Relaxed structures from a DFT study of interstitial Na at the coherent twin boundary on (111) in C (Fd-3m)

They can include metastable forms and reference structures, such as a clean host or a free molecule. Learned potentials proposed many of the starting structures, and made any amorphous part.

A guest at one site (C432Na, charge +1), relaxed in r2SCAN:
433
Lattice="7.5515 -4.3599 0 0 8.7197 0 0 0 37.0507" pbc="T T T"
C 3.776 -2.18 1.512
C 6.293 -2.18 1.512
C 0 0 1.512
C 2.517 0 1.512
C 5.034 0 1.512
C 1.259 2.18 1.512
C 3.776 2.18 1.512
C 6.293 2.18 1.512
C 0 4.36 1.512
C 2.517 4.36 1.512
C 5.034 4.36 1.512
C 1.259 6.54 1.512
C 5.034 -2.906 2.024
C 1.259 -0.726 2.024
C 3.776 -0.726 2.024
C 6.293 -0.726 2.024
C 0 1.454 2.024
C 2.517 1.454 2.024
C 5.034 1.454 2.024
C 1.259 3.633 2.024
C 3.776 3.633 2.024
C 6.293 3.633 2.024
C 0 5.813 2.024
C 2.517 5.813 2.024
C 5.034 -2.906 3.562
C 1.259 -0.726 3.562
C 3.776 -0.726 3.562
C 6.293 -0.726 3.562
C 0 1.454 3.562
C 2.517 1.454 3.562
C 5.034 1.454 3.562
C 1.259 3.633 3.562
C 3.776 3.633 3.562
C 6.293 3.633 3.562
C 0 5.813 3.562
C 2.517 5.813 3.562
C 6.293 -3.633 4.074
C 2.517 -1.453 4.074
C 5.034 -1.453 4.074
C 1.259 0.727 4.074
C 3.776 0.727 4.074
C 6.293 0.727 4.074
C 0 2.907 4.074
C 2.517 2.907 4.074
C 5.034 2.907 4.074
C 1.259 5.087 4.074
C 3.776 5.087 4.074
C 0 7.267 4.074
C 6.293 -3.633 5.612
C 2.517 -1.453 5.612
C 5.034 -1.453 5.612
C 1.259 0.727 5.612
C 3.776 0.727 5.612
C 6.293 0.727 5.612
C 0 2.907 5.612
C 2.517 2.907 5.612
C 5.034 2.907 5.612
C 1.259 5.087 5.612
C 3.776 5.087 5.612
C 0 7.267 5.612
C 3.776 -2.18 6.124
C 6.293 -2.18 6.124
C 0 0 6.124
C 2.517 0 6.124
C 5.034 0 6.124
C 1.259 2.18 6.124
C 3.776 2.18 6.124
C 6.293 2.18 6.124
C 0 4.36 6.124
C 2.517 4.36 6.124
C 5.034 4.36 6.124
C 1.259 6.54 6.124
C 3.776 -2.18 7.661
C 6.293 -2.18 7.661
C 0 0 7.661
C 2.517 0 7.661
C 5.034 0 7.661
C 1.258 2.18 7.661
C 3.776 2.18 7.661
C 6.293 2.18 7.661
C 0 4.36 7.661
C 2.517 4.36 7.661
C 5.034 4.36 7.661
C 1.259 6.54 7.661
C 5.034 -2.906 8.177
C 1.259 -0.726 8.177
C 3.776 -0.726 8.177
C 6.293 -0.726 8.177
C 0 1.454 8.177
C 2.517 1.453 8.177
C 5.034 1.454 8.177
C 1.259 3.634 8.177
C 3.776 3.633 8.177
C 6.293 3.633 8.177
C 0 5.814 8.177
C 2.517 5.813 8.177
C 5.034 -2.906 9.739
C 1.259 -0.726 9.74
C 3.776 -0.727 9.739
C 6.293 -0.726 9.739
C 0 1.454 9.74
C 2.517 1.453 9.739
C 5.034 1.453 9.739
C 1.259 3.634 9.739
C 3.776 3.633 9.739
C 6.293 3.633 9.74
C 0 5.814 9.739
C 2.517 5.813 9.739
C 3.776 -2.18 10.255
C 6.293 -2.179 10.255
C 0 0 10.256
C 2.517 0 10.255
C 5.034 0 10.255
C 1.259 2.18 10.255
C 3.775 2.18 10.255
C 6.293 2.18 10.255
C 0 4.361 10.255
C 2.517 4.36 10.255
C 5.034 4.36 10.255
C 1.259 6.54 10.255
C 3.777 -2.18 11.791
C 6.293 -2.179 11.792
C 0 0 11.793
C 2.518 0 11.792
C 5.034 0 11.792
C 1.259 2.181 11.792
C 3.775 2.18 11.791
C 6.292 2.18 11.792
C 0 4.361 11.791
C 2.517 4.36 11.792
C 5.034 4.36 11.792
C 1.259 6.54 11.792
C 6.292 -3.632 12.304
C 2.519 -1.454 12.303
C 5.035 -1.453 12.305
C 1.259 0.727 12.304
C 3.776 0.726 12.305
C 6.293 0.727 12.305
C 0 2.909 12.303
C 2.517 2.907 12.305
C 5.032 2.906 12.303
C 1.259 5.087 12.305
C 3.776 5.086 12.305
C 0 7.266 12.304
C 6.291 -3.632 13.842
C 2.522 -1.456 13.84
C 5.035 -1.452 13.844
C 1.261 0.728 13.842
C 3.776 0.726 13.844
C 6.292 0.727 13.844
C 0 2.912 13.84
C 2.516 2.907 13.844
C 5.03 2.904 13.84
C 1.259 5.087 13.844
C 3.775 5.086 13.844
C 0 7.264 13.842
C 1.266 -0.731 14.347
C 0 1.462 14.347
C 6.285 3.629 14.347
C 5.032 -2.905 14.358
C 3.778 -0.728 14.357
C 6.293 -0.723 14.357
C 2.519 1.455 14.358
C 5.032 1.452 14.357
C 1.259 3.636 14.357
C 3.773 3.632 14.357
C 0 5.811 14.358
C 2.52 5.812 14.357
C 5.03 -2.904 15.899
C 1.271 -0.734 15.878
C 3.78 -0.728 15.898
C 6.292 -0.722 15.898
C 0 1.468 15.878
C 2.522 1.456 15.899
C 5.031 1.451 15.898
C 1.259 3.638 15.898
C 3.772 3.632 15.898
C 6.28 3.626 15.878
C 0 5.808 15.899
C 2.52 5.81 15.898
C 0 0 16.333
C 3.773 -2.178 16.42
C 6.288 -2.169 16.405
C 2.529 -0.001 16.405
C 5.034 0 16.419
C 1.263 2.191 16.405
C 3.778 2.182 16.42
C 6.286 2.171 16.405
C 0 4.357 16.42
C 2.517 4.36 16.419
C 5.023 4.359 16.405
C 1.265 6.531 16.405
C 0 0 17.778
C 3.768 -2.175 17.971
C 6.273 -2.156 17.95
C 2.548 0.006 17.95
C 5.034 0 17.971
C 1.279 2.204 17.95
C 3.784 2.185 17.971
C 6.282 2.151 17.95
C 0 4.351 17.971
C 2.517 4.36 17.971
C 5.004 4.366 17.95
C 1.269 6.511 17.95
C 6.202 -3.58 18.41
C 1.349 0.779 18.41
C 0 7.162 18.41
C 2.512 -1.45 18.491
C 5.021 -1.441 18.489
C 3.793 0.733 18.489
C 6.289 0.709 18.489
C 0 2.901 18.491
C 2.531 2.919 18.489
C 5.039 2.91 18.491
C 1.262 5.069 18.489
C 3.759 5.093 18.489
Na 0 0 19.508
C 5.021 -1.436 20.048
C 3.797 0.73 20.048
C 6.285 0.707 20.048
C 2.53 2.924 20.048
C 1.267 5.067 20.048
C 3.754 5.089 20.048
C 6.147 -3.549 20.114
C 2.541 -1.467 20.055
C 1.405 0.811 20.114
C 0 2.934 20.055
C 5.011 2.893 20.055
C 0 7.098 20.114
C 4.967 -2.868 20.594
C 1.342 -0.775 20.638
C 3.783 -0.718 20.568
C 6.282 -0.724 20.568
C 5.038 1.443 20.568
C 2.584 1.492 20.594
C 0 1.55 20.638
C 1.269 3.636 20.568
C 3.768 3.642 20.568
C 6.209 3.585 20.638
C 0 5.736 20.594
C 2.514 5.803 20.568
C 5.016 -2.896 22.137
C 1.277 -0.737 22.144
C 3.779 -0.724 22.12
C 6.289 -0.725 22.12
C 5.035 1.45 22.12
C 0 1.475 22.144
C 2.535 1.464 22.137
C 1.262 3.635 22.12
C 3.773 3.636 22.12
C 6.275 3.623 22.144
C 0 5.792 22.137
C 2.516 5.81 22.12
C 3.768 -2.175 22.644
C 6.284 -2.172 22.646
C 0 0 22.63
C 2.529 0.004 22.646
C 5.034 0 22.636
C 1.268 2.188 22.646
C 3.783 2.185 22.644
C 6.29 2.168 22.646
C 0 4.351 22.644
C 2.517 4.36 22.636
C 5.023 4.364 22.646
C 1.261 6.528 22.646
C 3.771 -2.177 24.182
C 6.289 -2.177 24.182
C 0 0 24.174
C 2.522 0.003 24.182
C 5.034 0 24.179
C 1.263 2.183 24.182
C 3.78 2.183 24.182
C 6.293 2.175 24.182
C 0 4.355 24.182
C 2.517 4.36 24.179
C 5.03 4.362 24.182
C 1.259 6.535 24.182
C 6.291 -3.632 24.69
C 2.516 -1.453 24.695
C 5.032 -1.451 24.694
C 1.26 0.728 24.69
C 3.778 0.728 24.694
C 6.293 0.724 24.694
C 0 2.906 24.695
C 2.52 2.908 24.694
C 5.035 2.907 24.695
C 1.259 5.084 24.694
C 3.773 5.088 24.694
C 0 7.265 24.69
C 6.293 -3.633 26.229
C 2.516 -1.453 26.231
C 5.033 -1.452 26.231
C 1.258 0.727 26.229
C 3.777 0.728 26.231
C 6.293 0.726 26.231
C 0 2.906 26.231
C 2.518 2.907 26.231
C 5.035 2.907 26.231
C 1.259 5.085 26.231
C 3.775 5.087 26.231
C 0 7.267 26.229
C 5.034 -2.906 26.745
C 1.258 -0.726 26.745
C 3.775 -0.726 26.747
C 6.293 -0.727 26.747
C 0 1.453 26.745
C 2.518 1.454 26.745
C 5.035 1.454 26.747
C 1.259 3.633 26.747
C 3.776 3.634 26.747
C 6.293 3.634 26.745
C 0 5.813 26.745
C 2.517 5.813 26.747
C 5.034 -2.906 28.308
C 1.258 -0.726 28.308
C 3.776 -0.726 28.309
C 6.293 -0.727 28.309
C 0 1.453 28.308
C 2.517 1.454 28.308
C 5.034 1.454 28.309
C 1.259 3.633 28.309
C 3.776 3.634 28.309
C 6.293 3.634 28.308
C 0 5.813 28.308
C 2.517 5.813 28.309
C 6.293 -3.633 28.824
C 2.517 -1.453 28.824
C 5.034 -1.453 28.824
C 1.258 0.727 28.824
C 3.776 0.727 28.824
C 6.293 0.727 28.824
C 0 2.907 28.824
C 2.517 2.907 28.824
C 5.034 2.907 28.824
C 1.258 5.087 28.824
C 3.776 5.087 28.824
C 0 7.267 28.824
C 6.293 -3.633 30.361
C 2.517 -1.453 30.361
C 5.034 -1.453 30.361
C 1.259 0.727 30.361
C 3.776 0.727 30.361
C 6.293 0.727 30.361
C 0 2.907 30.361
C 2.517 2.907 30.361
C 5.034 2.907 30.361
C 1.258 5.087 30.361
C 3.776 5.087 30.361
C 0 7.267 30.361
C 3.776 -2.18 30.873
C 6.293 -2.18 30.873
C 0 0 30.873
C 2.517 0 30.873
C 5.034 0 30.873
C 1.259 2.18 30.873
C 3.776 2.18 30.873
C 6.293 2.18 30.873
C 0 4.36 30.873
C 2.517 4.36 30.873
C 5.034 4.36 30.873
C 1.258 6.54 30.873
C 3.776 -2.18 32.411
C 6.293 -2.18 32.411
C 0 0 32.411
C 2.517 0 32.411
C 5.034 0 32.411
C 1.259 2.18 32.411
C 3.776 2.18 32.411
C 6.293 2.18 32.411
C 0 4.36 32.411
C 2.517 4.36 32.411
C 5.034 4.36 32.411
C 1.259 6.54 32.411
C 5.034 -2.906 32.924
C 1.259 -0.726 32.924
C 3.776 -0.726 32.924
C 6.293 -0.726 32.924
C 0 1.454 32.924
C 2.517 1.454 32.924
C 5.034 1.454 32.924
C 1.259 3.633 32.924
C 3.776 3.633 32.924
C 6.293 3.633 32.924
C 0 5.813 32.924
C 2.517 5.813 32.924
C 5.034 -2.906 34.462
C 1.259 -0.726 34.462
C 3.776 -0.726 34.462
C 6.293 -0.726 34.462
C 0 1.454 34.462
C 2.517 1.454 34.462
C 5.034 1.454 34.462
C 1.259 3.633 34.462
C 3.776 3.633 34.462
C 6.293 3.633 34.462
C 0 5.813 34.462
C 2.517 5.813 34.462
C 6.293 -3.633 34.974
C 2.517 -1.453 34.974
C 5.034 -1.453 34.974
C 1.259 0.727 34.974
C 3.776 0.727 34.974
C 6.293 0.727 34.974
C 0 2.907 34.974
C 2.517 2.907 34.974
C 5.034 2.907 34.974
C 1.259 5.087 34.974
C 3.776 5.087 34.974
C 0 7.267 34.974
C 6.293 -3.633 36.512
C 2.517 -1.453 36.512
C 5.034 -1.453 36.512
C 1.259 0.727 36.512
C 3.776 0.727 36.512
C 6.293 0.727 36.512
C 0 2.907 36.512
C 2.517 2.907 36.512
C 5.034 2.907 36.512
C 1.259 5.087 36.512
C 3.776 5.087 36.512
C 0 7.267 36.512
C 3.776 -2.18 37.024
C 6.293 -2.18 37.024
C 0 0 37.024
C 2.517 0 37.024
C 5.034 0 37.024
C 1.259 2.18 37.024
C 3.776 2.18 37.024
C 6.293 2.18 37.024
C 0 4.36 37.024
C 2.517 4.36 37.024
C 5.034 4.36 37.024
C 1.259 6.54 37.024

A guest at one site (C432Na, charge +1), relaxed in r2SCAN:
433
Lattice="7.5515 -4.3599 0 0 8.7197 0 0 0 37.0507" pbc="T T T"
C 6.29 -2.179 1.482
C 0.001 0 1.481
C 2.517 -0.002 1.486
C 5.034 0 1.481
C 7.549 0.001 1.482
C 1.257 2.181 1.486
C 3.777 2.181 1.486
C 6.296 2.181 1.482
C 2.517 4.359 1.481
C 5.037 4.361 1.482
C 1.259 6.537 1.482
C 3.776 6.537 1.482
C 5.034 -2.907 1.997
C 7.547 -2.905 1.994
C 3.776 -0.732 1.994
C 6.288 -0.724 1.994
C 2.517 1.453 2.002
C 5.039 1.455 1.994
C 1.254 3.636 1.994
C 3.78 3.636 1.994
C 6.297 3.636 1.994
C 0 5.813 1.997
C 2.517 5.808 1.994
C 1.258 7.988 1.994
C 5.034 -2.907 3.54
C 7.54 -2.903 3.53
C 3.778 -0.739 3.53
C 6.285 -0.722 3.532
C 2.517 1.453 3.546
C 5.046 1.457 3.53
C 1.25 3.641 3.53
C 3.785 3.641 3.53
C 6.301 3.637 3.532
C 0 5.813 3.54
C 2.517 5.804 3.532
C 1.256 7.981 3.53
C 7.533 -1.443 4.039
C 1.241 0.716 4.032
C 3.794 0.716 4.032
C 2.517 2.927 4.032
C 5.052 2.917 4.039
C 2.517 7.245 4.039
C 6.29 -3.631 4.056
C 5.034 -1.457 4.056
C 6.296 0.729 4.056
C 1.255 5.088 4.056
C 3.779 5.087 4.056
C 0.001 7.263 4.056
C 1.176 0.679 5.539
C 3.859 0.679 5.539
C 2.517 3.002 5.539
C 6.286 -3.625 5.608
C 5.031 -1.464 5.608
C 7.485 -1.415 5.582
C 6.3 0.735 5.608
C 5.101 2.945 5.582
C 1.248 5.088 5.608
C 3.787 5.088 5.608
C 2.517 7.189 5.582
C 0.004 7.256 5.608
C 6.272 -2.177 6.128
C 2.517 -0.168 6.063
C 5.058 -0.014 6.122
C 7.538 0.017 6.128
C 6.314 2.182 6.128
C 1.113 2.264 6.063
C 3.921 2.264 6.063
C 7.528 4.346 6.122
C 2.517 4.387 6.122
C 5.047 4.377 6.128
C 1.25 6.52 6.128
C 3.784 6.52 6.128
Na 2.517 1.453 6.674
C 6.275 -2.174 7.685
C 0.006 0.003 7.684
C 5.029 0.003 7.684
C 7.537 0.012 7.685
C 6.311 2.186 7.685
C 2.517 4.353 7.684
C 5.049 4.372 7.685
C 1.255 6.521 7.685
C 3.779 6.521 7.685
C 2.517 -0.11 7.762
C 1.164 2.235 7.762
C 3.871 2.235 7.762
C 5.034 -2.907 8.206
C 7.52 -2.899 8.227
C 3.785 -0.758 8.227
C 6.284 -0.722 8.206
C 5.066 1.461 8.227
C 6.302 3.638 8.206
C 1.236 3.657 8.227
C 3.798 3.657 8.227
C 0 5.813 8.206
C 2.517 5.803 8.206
C 1.249 7.962 8.227
C 2.517 1.453 8.406
C 5.034 -2.907 9.782
C 7.541 -2.909 9.796
C 3.782 -0.735 9.796
C 6.293 -0.727 9.781
C 5.044 1.451 9.796
C 1.255 3.643 9.796
C 3.779 3.643 9.796
C 6.293 3.633 9.781
C 0 5.813 9.782
C 2.517 5.812 9.781
C 1.252 7.985 9.796
C 2.517 1.453 9.867
C 6.289 -2.179 10.304
C 2.517 -0.014 10.329
C 5.039 -0.003 10.306
C 7.548 0.003 10.304
C 1.247 2.186 10.329
C 3.787 2.186 10.329
C 6.297 2.181 10.304
C 2.517 4.365 10.306
C 5.037 4.363 10.304
C 7.547 4.357 10.306
C 1.257 6.535 10.304
C 3.777 6.535 10.304
C 6.29 -2.179 11.846
C 5.036 -0.001 11.847
C 7.549 0.001 11.846
C 6.296 2.181 11.846
C 2.517 4.362 11.847
C 5.037 4.361 11.846
C 7.55 4.359 11.847
C 1.258 6.537 11.846
C 3.776 6.537 11.846
C 2.517 -0.008 11.857
C 1.252 2.184 11.857
C 3.783 2.184 11.857
C 6.293 -3.632 12.359
C 5.034 -1.454 12.359
C 7.547 -1.451 12.363
C 1.256 0.725 12.363
C 3.778 0.725 12.363
C 6.293 0.727 12.359
C 2.517 2.909 12.363
C 5.039 2.909 12.363
C 1.258 5.086 12.359
C 3.777 5.086 12.359
C 0.001 7.266 12.359
C 2.517 7.261 12.363
C 6.293 -3.633 13.899
C 5.034 -1.454 13.899
C 7.549 -1.452 13.901
C 1.258 0.726 13.9
C 3.777 0.726 13.9
C 6.293 0.727 13.899
C 2.517 2.907 13.9
C 5.037 2.908 13.901
C 1.258 5.086 13.899
C 3.776 5.086 13.899
C 0 7.266 13.899
C 2.517 7.263 13.901
C 5.034 -2.907 14.411
C 7.551 -2.906 14.412
C 3.776 -0.728 14.412
C 6.292 -0.726 14.412
C 2.517 1.453 14.411
C 5.035 1.454 14.412
C 1.258 3.633 14.412
C 3.776 3.633 14.412
C 6.294 3.634 14.412
C 0 5.813 14.411
C 2.517 5.812 14.412
C 1.259 7.992 14.412
C 5.034 -2.907 15.95
C 2.517 1.453 15.95
C 0 5.813 15.95
C 1.259 -0.727 15.95
C 3.776 -0.727 15.95
C 6.292 -0.726 15.95
C 0 1.453 15.95
C 5.035 1.453 15.95
C 1.258 3.633 15.95
C 3.776 3.633 15.95
C 6.293 3.633 15.95
C 2.517 5.812 15.95
C 3.776 -2.18 16.462
C 6.293 -2.18 16.462
C 0 0 16.462
C 2.517 0 16.462
C 5.034 0 16.462
C 1.258 2.18 16.462
C 3.776 2.18 16.462
C 6.293 2.18 16.462
C 0 4.36 16.462
C 2.517 4.359 16.462
C 5.035 4.36 16.462
C 1.259 6.539 16.462
C 3.776 -2.18 18
C 6.293 -2.18 18
C 0 0 18.001
C 2.517 0 18
C 5.034 0 18.001
C 1.259 2.18 18
C 3.776 2.18 18
C 6.293 2.18 18
C 0 4.36 18
C 2.517 4.359 18.001
C 5.034 4.36 18
C 1.259 6.539 18
C 6.293 -3.633 18.513
C 2.517 -1.454 18.513
C 5.034 -1.454 18.513
C 1.259 0.726 18.513
C 3.776 0.726 18.513
C 6.293 0.726 18.513
C 0 2.906 18.513
C 2.517 2.906 18.513
C 5.034 2.906 18.513
C 1.258 5.086 18.513
C 3.776 5.086 18.513
C 0 7.266 18.513
C 6.293 -3.633 20.051
C 2.517 -1.454 20.051
C 5.034 -1.454 20.051
C 1.259 0.726 20.051
C 3.776 0.726 20.051
C 6.293 0.726 20.051
C 0 2.906 20.051
C 2.517 2.906 20.051
C 5.034 2.906 20.051
C 1.259 5.086 20.051
C 3.776 5.086 20.051
C 0 7.266 20.051
C 5.034 -2.907 20.563
C 1.259 -0.727 20.563
C 3.776 -0.727 20.563
C 6.293 -0.727 20.563
C 0 1.453 20.563
C 2.517 1.453 20.563
C 5.034 1.453 20.563
C 1.259 3.633 20.563
C 3.776 3.633 20.563
C 6.293 3.633 20.563
C 0 5.813 20.563
C 2.517 5.813 20.563
C 5.034 -2.907 22.101
C 1.259 -0.727 22.101
C 3.776 -0.727 22.101
C 6.293 -0.727 22.101
C 0 1.453 22.101
C 2.517 1.453 22.101
C 5.034 1.453 22.101
C 1.259 3.633 22.101
C 3.776 3.633 22.101
C 6.293 3.633 22.101
C 0 5.813 22.101
C 2.517 5.813 22.101
C 3.776 -2.18 22.614
C 6.293 -2.18 22.614
C 0 0 22.614
C 2.517 0 22.614
C 5.034 0 22.614
C 1.259 2.18 22.614
C 3.776 2.18 22.614
C 6.293 2.18 22.614
C 0 4.36 22.614
C 2.517 4.36 22.614
C 5.034 4.36 22.614
C 1.259 6.54 22.614
C 3.776 -2.18 24.152
C 6.293 -2.18 24.152
C 0 0 24.152
C 2.517 0 24.152
C 5.034 0 24.152
C 1.259 2.18 24.152
C 3.776 2.18 24.152
C 6.293 2.18 24.152
C 0 4.36 24.152
C 2.517 4.36 24.152
C 5.034 4.36 24.152
C 1.259 6.54 24.152
C 6.293 -3.633 24.664
C 2.517 -1.454 24.664
C 5.034 -1.454 24.664
C 1.259 0.726 24.664
C 3.776 0.726 24.664
C 6.293 0.726 24.664
C 0 2.906 24.664
C 2.517 2.906 24.664
C 5.034 2.906 24.664
C 1.259 5.086 24.664
C 3.776 5.086 24.664
C 0 7.266 24.664
C 6.293 -3.633 26.201
C 2.517 -1.454 26.201
C 5.034 -1.454 26.201
C 1.259 0.726 26.201
C 3.776 0.726 26.201
C 6.293 0.726 26.201
C 0 2.906 26.201
C 2.517 2.906 26.201
C 5.034 2.906 26.201
C 1.259 5.086 26.201
C 3.776 5.086 26.201
C 0 7.266 26.201
C 5.034 -2.907 26.717
C 1.259 -0.727 26.717
C 3.776 -0.727 26.717
C 6.293 -0.727 26.717
C 0 1.453 26.717
C 2.517 1.453 26.717
C 5.034 1.453 26.717
C 1.259 3.633 26.717
C 3.776 3.633 26.717
C 6.293 3.633 26.717
C 0 5.813 26.717
C 2.517 5.813 26.717
C 5.034 -2.907 28.279
C 1.259 -0.727 28.279
C 3.776 -0.727 28.279
C 6.293 -0.727 28.279
C 0 1.453 28.279
C 2.517 1.453 28.279
C 5.034 1.453 28.279
C 1.259 3.633 28.279
C 3.776 3.633 28.279
C 6.293 3.633 28.279
C 0 5.813 28.279
C 2.517 5.813 28.279
C 6.293 -3.633 28.795
C 2.517 -1.454 28.795
C 5.034 -1.454 28.795
C 1.259 0.726 28.795
C 3.776 0.726 28.795
C 6.293 0.726 28.795
C 0 2.906 28.795
C 2.517 2.906 28.795
C 5.034 2.906 28.795
C 1.259 5.086 28.795
C 3.776 5.086 28.795
C 0 7.266 28.795
C 6.293 -3.633 30.332
C 2.517 -1.454 30.332
C 5.034 -1.454 30.332
C 1.259 0.726 30.332
C 3.776 0.726 30.332
C 6.293 0.726 30.332
C 0 2.906 30.332
C 2.517 2.906 30.331
C 5.034 2.906 30.332
C 1.259 5.086 30.332
C 3.776 5.086 30.332
C 0 7.266 30.332
C 3.776 -2.18 30.844
C 6.293 -2.18 30.844
C 0 0 30.844
C 2.517 0 30.844
C 5.034 0 30.844
C 1.259 2.18 30.844
C 3.776 2.18 30.844
C 6.293 2.18 30.844
C 0 4.36 30.844
C 2.517 4.36 30.844
C 5.034 4.36 30.844
C 1.259 6.54 30.844
C 3.776 -2.18 32.382
C 6.293 -2.18 32.382
C 0 0 32.382
C 2.517 0 32.382
C 5.034 0 32.382
C 1.259 2.18 32.382
C 3.776 2.18 32.382
C 6.293 2.18 32.382
C 0 4.36 32.382
C 2.517 4.36 32.382
C 5.034 4.36 32.382
C 1.259 6.54 32.382
C 5.034 -2.907 32.894
C 1.259 -0.727 32.894
C 3.776 -0.727 32.894
C 6.293 -0.727 32.894
C 0 1.453 32.894
C 2.517 1.453 32.894
C 5.034 1.453 32.894
C 1.259 3.633 32.894
C 3.776 3.633 32.894
C 6.293 3.633 32.894
C 0 5.813 32.894
C 2.517 5.813 32.894
C 5.034 -2.907 34.432
C 1.259 -0.727 34.433
C 3.776 -0.727 34.433
C 6.293 -0.727 34.433
C 0 1.453 34.433
C 2.517 1.453 34.432
C 5.034 1.453 34.433
C 1.259 3.633 34.433
C 3.776 3.633 34.433
C 6.293 3.633 34.433
C 0 5.813 34.432
C 2.517 5.813 34.433
C 6.293 -3.633 34.944
C 2.517 -1.453 34.945
C 5.034 -1.453 34.944
C 1.259 0.727 34.945
C 3.775 0.727 34.945
C 6.293 0.727 34.944
C 0 2.906 34.945
C 2.517 2.906 34.945
C 5.034 2.906 34.945
C 1.259 5.086 34.944
C 3.776 5.086 34.944
C 0 7.266 34.944
C 6.293 -3.633 36.482
C 2.517 -1.454 36.484
C 5.034 -1.453 36.482
C 1.259 0.727 36.484
C 3.775 0.727 36.484
C 6.293 0.727 36.482
C 0 2.907 36.484
C 2.517 2.906 36.484
C 5.035 2.907 36.484
C 1.258 5.086 36.482
C 3.776 5.086 36.482
C 0.001 7.266 36.482
C 6.292 -2.179 36.995
C 0.001 0 36.994
C 2.517 0 36.997
C 5.034 0 36.994
C 7.55 0 36.995
C 1.259 2.18 36.997
C 3.776 2.18 36.997
C 6.294 2.18 36.995
C 2.517 4.359 36.994
C 5.035 4.36 36.995
C 1.259 6.538 36.995
C 3.776 6.538 36.995
